Relaxed surfaces of MgTi5N6 (C2/m)

Miller indices refer to the conventional cell with roughly a = 5.2 Å, b = 9.0 Å, c = 5.2 Å, beta = 109.5°. A slab's termination, or an adsorbate's site, needn't be the most stable one. Unless it was free, the lattice is the bulk crystal's, which may come from another functional.

A (10-1) slab with O added as an adsorbate (4 Mg, 24 N, 1 O and 20 Ti atoms), relaxed in r2SCAN with the first 24 atoms held:
49
Lattice="5.9836 0 0 0 8.9748 0 0 0 21.0836" pbc="T T F"
Mg 1.488 4.487 6.018
N 0.001 0 6.054
N 2.987 0 6.059
N 3.033 2.969 6.107
N 5.943 2.96 6.102
N 3.033 6.006 6.107
N 5.943 6.015 6.102
Ti 1.493 1.477 6.248
Ti 4.499 1.484 6.248
Ti 4.479 4.487 6.232
Ti 1.493 7.498 6.248
Ti 4.499 7.491 6.248
Ti 0.026 0 8.224
N 1.494 1.493 8.216
N 4.5 1.502 8.198
Ti 2.943 3.024 8.247
N 1.497 4.487 8.209
N 4.471 4.487 8.205
Ti 2.943 5.95 8.247
N 1.494 7.482 8.216
N 4.5 7.473 8.198
Mg 3.008 0 8.251
Ti 0.026 3.035 8.285
Ti 0.026 5.94 8.285
Ti 1.495 1.423 10.328
Ti 1.482 4.488 10.342
Mg 4.472 4.488 10.336
Ti 1.495 7.552 10.328
N 2.998 0 10.352
N 5.969 0 10.391
Ti 4.479 1.428 10.366
N 2.975 2.982 10.383
N 5.982 2.978 10.379
N 2.975 5.993 10.383
N 5.982 5.997 10.379
Ti 4.479 7.547 10.366
Ti 0 3.015 12.338
Ti 2.977 2.998 12.339
Ti 0 5.96 12.338
Ti 2.977 5.977 12.339
N 1.506 1.572 12.449
N 4.468 1.566 12.435
N 1.506 7.403 12.449
N 4.468 7.409 12.435
N 1.486 4.488 12.507
N 4.488 4.488 12.513
Mg 0.001 0 12.619
Ti 2.989 0 12.898
O 2.998 0 14.534

A (10-1) slab (4 Mg, 24 N and 20 Ti atoms), relaxed in r2SCAN with the first 24 atoms held:
48
Lattice="5.9836 0 0 0 8.9748 0 0 0 21.0836" pbc="T T F"
Mg 1.488 4.487 6.018
N 0.001 0 6.054
N 2.987 0 6.059
N 3.033 2.969 6.107
N 5.943 2.96 6.102
N 3.033 6.006 6.107
N 5.943 6.015 6.102
Ti 1.493 1.477 6.248
Ti 4.499 1.484 6.248
Ti 4.479 4.487 6.232
Ti 1.493 7.498 6.248
Ti 4.499 7.491 6.248
Ti 0.026 0 8.224
N 1.494 1.493 8.216
N 4.5 1.502 8.198
Ti 2.943 3.024 8.247
N 1.497 4.487 8.209
N 4.471 4.487 8.205
Ti 2.943 5.95 8.247
N 1.494 7.482 8.216
N 4.5 7.473 8.198
Mg 3.008 0 8.251
Ti 0.026 3.035 8.285
Ti 0.026 5.94 8.285
Ti 1.461 1.454 10.298
Ti 4.527 1.464 10.335
Mg 4.463 4.488 10.333
Ti 1.461 7.521 10.298
Ti 4.527 7.511 10.335
N 3 0 10.377
N 5.973 0 10.373
N 2.971 2.986 10.385
N 5.976 2.995 10.367
Ti 1.461 4.488 10.357
N 2.971 5.99 10.385
N 5.976 5.98 10.367
Ti 2.993 0 12.349
Ti 2.972 3.003 12.334
Ti 5.977 3.009 12.334
Ti 2.972 5.972 12.334
Ti 5.977 5.966 12.334
N 1.528 1.529 12.481
N 4.439 1.519 12.476
N 1.487 4.488 12.526
N 4.484 4.488 12.524
N 1.528 7.447 12.481
N 4.439 7.456 12.476
Mg 0.001 0 12.563

A (131) slab with O added as an adsorbate (4 Mg, 24 N, 1 O and 20 Ti atoms), relaxed in r2SCAN with the first 24 atoms held:
49
Lattice="6.6927 0 0 2.6947 8.0469 0 0 0 21.0916" pbc="T T F"
Mg 2.024 6.027 6.019
N 6.695 0.037 6.074
N 2.684 1.338 6.073
N 5.372 2.691 6.112
N 1.345 3.984 6.105
N 4.087 5.342 6.118
N 6.656 6.704 6.112
Ti 6.03 4.693 6.246
Ti 4.703 0.671 6.26
Ti 7.367 2.016 6.259
Ti 3.349 3.334 6.268
Ti 4.704 7.39 6.258
N 4.688 0.668 8.219
N 7.358 2.001 8.201
N 3.351 3.344 8.205
N 6.026 4.69 8.195
N 2.026 6.039 8.218
N 4.713 7.371 8.203
Ti 2.692 7.998 8.233
Mg 2.675 1.328 8.261
Ti 5.361 2.668 8.289
Ti 1.372 4.055 8.28
Ti 3.958 5.392 8.299
Ti 6.774 6.692 8.275
Ti 4.752 0.638 10.302
Ti 7.346 1.962 10.331
Ti 3.37 3.43 10.304
Ti 4.617 7.336 10.318
N 2.689 1.343 10.405
N 5.365 2.687 10.391
N 1.358 4.026 10.397
Mg 6.005 4.716 10.377
N 4.005 5.369 10.352
Ti 2.064 6.076 10.391
N 6.704 6.706 10.4
N 2.693 8.043 10.384
Ti 2.687 1.34 12.339
Ti 5.365 2.689 12.337
Ti 8.031 4.034 12.349
Ti 6.693 6.711 12.35
N 4.638 0.691 12.465
N 0.69 2.048 12.458
N 3.351 3.325 12.463
N 6.074 4.671 12.532
N 8.657 5.995 12.461
N 4.777 7.403 12.463
Mg 2.704 8.036 12.617
Ti 4.04 5.357 12.942
O 3.982 5.422 14.572

A (131) slab (4 Mg, 24 N and 20 Ti atoms), relaxed in r2SCAN with the first 24 atoms held:
48
Lattice="6.6927 0 0 2.6947 8.0469 0 0 0 21.0916" pbc="T T F"
Mg 2.024 6.027 6.019
N 6.695 0.037 6.074
N 2.684 1.338 6.073
N 5.372 2.691 6.112
N 1.345 3.984 6.105
N 4.087 5.342 6.118
N 6.656 6.704 6.112
Ti 6.03 4.693 6.246
Ti 4.703 0.671 6.26
Ti 7.367 2.016 6.259
Ti 3.349 3.334 6.268
Ti 4.704 7.39 6.258
N 4.688 0.668 8.219
N 7.358 2.001 8.201
N 3.351 3.344 8.205
N 6.026 4.69 8.195
N 2.026 6.039 8.218
N 4.713 7.371 8.203
Ti 2.692 7.998 8.233
Mg 2.675 1.328 8.261
Ti 5.361 2.668 8.289
Ti 1.372 4.055 8.28
Ti 3.958 5.392 8.299
Ti 6.774 6.692 8.275
Ti 4.755 0.64 10.29
Ti 7.339 1.975 10.312
Ti 3.355 3.368 10.3
Mg 6.039 4.703 10.331
Ti 4.633 7.382 10.315
N 2.688 1.342 10.397
N 5.363 2.689 10.385
N 1.356 4.029 10.39
N 4.026 5.364 10.371
Ti 8.716 6.085 10.357
N 6.693 6.707 10.388
N 9.382 8.041 10.373
Ti 2.685 1.341 12.345
Ti 5.364 2.697 12.324
Ti 1.345 4.015 12.333
Ti 4.01 5.36 12.332
Ti 6.703 6.69 12.333
N 4.627 0.689 12.475
N 7.367 2.048 12.487
N 3.341 3.339 12.477
N 6.029 4.694 12.52
N 2.02 5.993 12.515
N 4.752 7.376 12.475
Mg 6.689 0.006 12.574
